Relaxed structures: Sc3Pd2In4

In Sc3Pd2In4, every In atom was replaced by Al, Ga or Sn. Each began in the structure of Sc3Pd2In4, and the atoms and the lattice relaxed within its symmetry.

Sc3Pd2In4 (P-6), relaxed in PBEsol (our DFT code):
{"group": "P-6", "cell": {"a": 7.668, "c": 3.513}, "sites": [["In", "1f", "2/3", "1/3", 0.5], ["In", "3k", 0.0018, 0.7327, 0.5], ["Pd", "1a", 0, 0, 0], ["Pd", "1d", "1/3", "2/3", 0.5], ["Sc", "3j", 0.0285, 0.4067, 0]]}

Sc3Pd2In4 (P-6), relaxed in AM05 (VASP):
{"group": "P-6", "cell": {"a": 7.684, "c": 3.503}, "sites": [["In", "1f", "2/3", "1/3", 0.5], ["In", "3k", 0.0017, 0.7325, 0.5], ["Pd", "1a", 0, 0, 0], ["Pd", "1d", "1/3", "2/3", 0.5], ["Sc", "3j", 0.0282, 0.4063, 0]]}

Sc3Pd2In4 (P-6), relaxed in rMS-RPBEl (VASP):
{"group": "P-6", "cell": {"a": 7.746, "c": 3.576}, "sites": [["In", "1f", "2/3", "1/3", 0.5], ["In", "3k", 0.0021, 0.7334, 0.5], ["Pd", "1a", 0, 0, 0], ["Pd", "1d", "1/3", "2/3", 0.5], ["Sc", "3j", 0.0282, 0.4046, 0]]}

Sc3Pd2In4 (P-6), relaxed in HSE06 (our DFT code):
{"group": "P-6", "cell": {"a": 7.728, "c": 3.558}, "sites": [["In", "1f", "2/3", "1/3", 0.5], ["In", "3k", 0.001, 0.734, 0.5], ["Pd", "1a", 0, 0, 0], ["Pd", "1d", "1/3", "2/3", 0.5], ["Sc", "3j", 0.0303, 0.4078, 0]]}

Sc3Pd2In4 (P-6), relaxed in HISS+SOC (our DFT code):
{"group": "P-6", "cell": {"a": 7.709, "c": 3.55}, "sites": [["In", "1f", "2/3", "1/3", 0.5], ["In", "3k", 0.0005, 0.7335, 0.5], ["Pd", "1a", 0, 0, 0], ["Pd", "1d", "1/3", "2/3", 0.5], ["Sc", "3j", 0.0298, 0.407, 0]]}

Sc3Pd2In4 (P-6), relaxed in rev-vdW-DF2 (CP2K):
{"group": "P-6", "cell": {"a": 7.758, "c": 3.549}, "sites": [["In", "1f", "2/3", "1/3", 0.5], ["In", "3k", 0.0016, 0.7315, 0.5], ["Pd", "1a", 0, 0, 0], ["Pd", "1d", "1/3", "2/3", 0.5], ["Sc", "3j", 0.0299, 0.4066, 0]]}

Sc3Pd2Al4 (P-6), relaxed in PBEsol (our DFT code):
{"group": "P-6", "cell": {"a": 7.245, "c": 3.468}, "sites": [["Al", "1f", "2/3", "1/3", 0.5], ["Al", "3k", 0.2606, 0.2584, 0.5], ["Pd", "1a", 0, 0, 0], ["Pd", "1d", "1/3", "2/3", 0.5], ["Sc", "3j", 0.0173, 0.4081, 0]]}

Sc3Pd2Al4 (P-6), relaxed in AM05 (VASP):
{"group": "P-6", "cell": {"a": 7.263, "c": 3.452}, "sites": [["Al", "1f", "2/3", "1/3", 0.5], ["Al", "3k", 0.2612, 0.2588, 0.5], ["Pd", "1a", 0, 0, 0], ["Pd", "1d", "1/3", "2/3", 0.5], ["Sc", "3j", 0.0172, 0.4076, 0]]}

Sc3Pd2Al4 (P-6), relaxed in rMS-RPBEl (VASP):
{"group": "P-6", "cell": {"a": 7.29, "c": 3.558}, "sites": [["Al", "1f", "2/3", "1/3", 0.5], ["Al", "3k", 0.2572, 0.2552, 0.5], ["Pd", "1a", 0, 0, 0], ["Pd", "1d", "1/3", "2/3", 0.5], ["Sc", "3j", 0.0169, 0.4089, 0]]}

Sc3Pd2Al4 (P-6), relaxed in HSE06 (our DFT code):
{"group": "P-6", "cell": {"a": 7.307, "c": 3.476}, "sites": [["Al", "1f", "2/3", "1/3", 0.5], ["Al", "3k", 0.2605, 0.2572, 0.5], ["Pd", "1a", 0, 0, 0], ["Pd", "1d", "1/3", "2/3", 0.5], ["Sc", "3j", 0.0185, 0.4078, 0]]}

Sc3Pd2Al4 (P-6), relaxed in HISS+SOC (our DFT code):
{"group": "P-6", "cell": {"a": 7.308, "c": 3.463}, "sites": [["Al", "1f", "2/3", "1/3", 0.5], ["Al", "3k", 0.261, 0.2573, 0.5], ["Pd", "1a", 0, 0, 0], ["Pd", "1d", "1/3", "2/3", 0.5], ["Sc", "3j", 0.0184, 0.4074, 0]]}

Sc3Pd2Al4 (P-6), relaxed in rev-vdW-DF2 (CP2K):
{"group": "P-6", "cell": {"a": 7.285, "c": 3.505}, "sites": [["Al", "1f", "2/3", "1/3", 0.5], ["Al", "3k", 0.2621, 0.2592, 0.5], ["Pd", "1a", 0, 0, 0], ["Pd", "1d", "1/3", "2/3", 0.5], ["Sc", "3j", 0.0174, 0.4073, 0]]}

Sc3Pd2Ga4 (P-6), relaxed in PBEsol (our DFT code):
{"group": "P-6", "cell": {"a": 7.15, "c": 3.445}, "sites": [["Ga", "1f", "2/3", "1/3", 0.5], ["Ga", "3k", 0.0003, 0.7313, 0.5], ["Pd", "1a", 0, 0, 0], ["Pd", "1d", "1/3", "2/3", 0.5], ["Sc", "3j", 0.0115, 0.4019, 0]]}

Sc3Pd2Ga4 (P-6), relaxed in AM05 (VASP):
{"group": "P-6", "cell": {"a": 7.163, "c": 3.431}, "sites": [["Ga", "1f", "2/3", "1/3", 0.5], ["Ga", "3k", 0.0002, 0.7309, 0.5], ["Pd", "1a", 0, 0, 0], ["Pd", "1d", "1/3", "2/3", 0.5], ["Sc", "3j", 0.0115, 0.4014, 0]]}

Sc3Pd2Ga4 (P-6), relaxed in rMS-RPBEl (VASP):
{"group": "P-6", "cell": {"a": 7.114, "c": 3.638}, "sites": [["Ga", "1f", "2/3", "1/3", 0.5], ["Ga", "3k", 0.0073, 0.743, 0.5], ["Pd", "1a", 0, 0, 0], ["Pd", "1d", "1/3", "2/3", 0.5], ["Sc", "3j", 0.0067, 0.4071, 0]]}

Sc3Pd2Ga4 (P-6), relaxed in HSE06 (our DFT code):
{"group": "P-6", "cell": {"a": 7.235, "c": 3.457}, "sites": [["Ga", "1f", "2/3", "1/3", 0.5], ["Ga", "3k", 0.2688, 0.2683, 0.5], ["Pd", "1a", 0, 0, 0], ["Pd", "1d", "1/3", "2/3", 0.5], ["Sc", "3j", 0.0138, 0.4012, 0]]}

Sc3Pd2Ga4 (P-6), relaxed in HISS+SOC (our DFT code):
{"group": "P-6", "cell": {"a": 7.218, "c": 3.443}, "sites": [["Ga", "1f", "2/3", "1/3", 0.5], ["Ga", "3k", 0.2699, 0.2687, 0.5], ["Pd", "1a", 0, 0, 0], ["Pd", "1d", "1/3", "2/3", 0.5], ["Sc", "3j", 0.0135, 0.4002, 0]]}

Sc3Pd2Ga4 (P-6), relaxed in rev-vdW-DF2 (CP2K):
{"group": "P-6", "cell": {"a": 7.213, "c": 3.488}, "sites": [["Ga", "1f", "2/3", "1/3", 0.5], ["Ga", "3k", 0.0004, 0.7317, 0.5], ["Pd", "1a", 0, 0, 0], ["Pd", "1d", "1/3", "2/3", 0.5], ["Sc", "3j", 0.0117, 0.4017, 0]]}

Sc3Pd2Sn4 (P-6), relaxed in PBEsol (our DFT code):
{"group": "P-6", "cell": {"a": 7.297, "c": 4.041}, "sites": [["Pd", "1a", 0, 0, 0], ["Pd", "1d", "1/3", "2/3", 0.5], ["Sc", "3j", 0.0165, 0.4072, 0], ["Sn", "1f", "2/3", "1/3", 0.5], ["Sn", "3k", 0.0208, 0.7557, 0.5]]}

Sc3Pd2Sn4 (P-6), relaxed in AM05 (VASP):
{"group": "P-6", "cell": {"a": 7.297, "c": 4.036}, "sites": [["Pd", "1a", 0, 0, 0], ["Pd", "1d", "1/3", "2/3", 0.5], ["Sc", "3j", 0.0156, 0.407, 0], ["Sn", "1f", "2/3", "1/3", 0.5], ["Sn", "3k", 0.0208, 0.7561, 0.5]]}

Sc3Pd2Sn4 (P-6), relaxed in rMS-RPBEl (VASP):
{"group": "P-6", "cell": {"a": 7.354, "c": 4.106}, "sites": [["Pd", "1a", 0, 0, 0], ["Pd", "1d", "1/3", "2/3", 0.5], ["Sc", "3j", 0.017, 0.4081, 0], ["Sn", "1f", "2/3", "1/3", 0.5], ["Sn", "3k", 0.0206, 0.7569, 0.5]]}

Sc3Pd2Sn4 (P-6), relaxed in HSE06 (our DFT code):
{"group": "P-6", "cell": {"a": 7.281, "c": 4.153}, "sites": [["Pd", "1a", 0, 0, 0], ["Pd", "1d", "1/3", "2/3", 0.5], ["Sc", "3j", 0.0208, 0.4129, 0], ["Sn", "1f", "2/3", "1/3", 0.5], ["Sn", "3k", 0.022, 0.7574, 0.5]]}

Sc3Pd2Sn4 (P-6), relaxed in HISS+SOC (our DFT code):
{"group": "P-6", "cell": {"a": 7.253, "c": 4.153}, "sites": [["Pd", "1a", 0, 0, 0], ["Pd", "1d", "1/3", "2/3", 0.5], ["Sc", "3j", 0.0209, 0.4133, 0], ["Sn", "1f", "2/3", "1/3", 0.5], ["Sn", "3k", 0.0217, 0.7574, 0.5]]}

Sc3Pd2Sn4 (P-6), relaxed in rev-vdW-DF2 (CP2K):
{"group": "P-6", "cell": {"a": 7.454, "c": 4.097}, "sites": [["Pd", "1a", 0, 0, 0], ["Pd", "1d", "1/3", "2/3", 0.5], ["Sc", "3j", 0.0232, 0.4067, 0], ["Sn", "1f", "2/3", "1/3", 0.5], ["Sn", "3k", 0.0183, 0.7517, 0.5]]}

Sc3Pd2Al4 (P-6), held on the lattice of Sc3Pd2In4, relaxed in r2SCAN (our DFT code):
{"group": "P-6", "cell": {"a": 7.718, "c": 3.562}, "sites": [["Al", "1f", "2/3", "1/3", 0.5], ["Al", "3k", 0.258, 0.2521, 0.5], ["Pd", "1a", 0, 0, 0], ["Pd", "1d", "1/3", "2/3", 0.5], ["Sc", "3j", 0.026, 0.4101, 0]]}

Sc3Pd2Al4 (P-6), held on the lattice of Sc3Pd2In4, relaxed in PBEsol (our DFT code):
{"group": "P-6", "cell": {"a": 7.668, "c": 3.513}, "sites": [["Al", "1f", "2/3", "1/3", 0.5], ["Al", "3k", 0.2594, 0.2546, 0.5], ["Pd", "1a", 0, 0, 0], ["Pd", "1d", "1/3", "2/3", 0.5], ["Sc", "3j", 0.0257, 0.4096, 0]]}

Sc3Pd2Al4 (P-6), held on the lattice of Sc3Pd2In4, relaxed in AM05 (VASP):
{"group": "P-6", "cell": {"a": 7.683, "c": 3.504}, "sites": [["Al", "1f", "2/3", "1/3", 0.5], ["Al", "3k", 0.2599, 0.2552, 0.5], ["Pd", "1a", 0, 0, 0], ["Pd", "1d", "1/3", "2/3", 0.5], ["Sc", "3j", 0.025, 0.4092, 0]]}

Sc3Pd2Al4 (P-6), held on the lattice of Sc3Pd2In4, relaxed in rMS-RPBEl (VASP):
{"group": "P-6", "cell": {"a": 7.746, "c": 3.577}, "sites": [["Al", "1f", "2/3", "1/3", 0.5], ["Al", "3k", 0.2564, 0.2503, 0.5], ["Pd", "1a", 0, 0, 0], ["Pd", "1d", "1/3", "2/3", 0.5], ["Sc", "3j", 0.0263, 0.4117, 0]]}

Sc3Pd2Al4 (P-6), held on the lattice of Sc3Pd2In4, relaxed in HSE06 (our DFT code):
{"group": "P-6", "cell": {"a": 7.727, "c": 3.56}, "sites": [["Al", "1f", "2/3", "1/3", 0.5], ["Al", "3k", 0.2579, 0.2521, 0.5], ["Pd", "1a", 0, 0, 0], ["Pd", "1d", "1/3", "2/3", 0.5], ["Sc", "3j", 0.0264, 0.4094, 0]]}

Sc3Pd2Al4 (P-6), held on the lattice of Sc3Pd2In4, relaxed in HISS+SOC (our DFT code):
{"group": "P-6", "cell": {"a": 7.707, "c": 3.552}, "sites": [["Al", "1f", "2/3", "1/3", 0.5], ["Al", "3k", 0.2584, 0.2524, 0.5], ["Pd", "1a", 0, 0, 0], ["Pd", "1d", "1/3", "2/3", 0.5], ["Sc", "3j", 0.0258, 0.4086, 0]]}

Sc3Pd2Al4 (P-6), held on the lattice of Sc3Pd2In4, relaxed in rev-vdW-DF2 (CP2K):
{"group": "P-6", "cell": {"a": 7.758, "c": 3.55}, "sites": [["Al", "1f", "2/3", "1/3", 0.5], ["Al", "3k", 0.2611, 0.255, 0.5], ["Pd", "1a", 0, 0, 0], ["Pd", "1d", "1/3", "2/3", 0.5], ["Sc", "3j", 0.0271, 0.4088, 0]]}
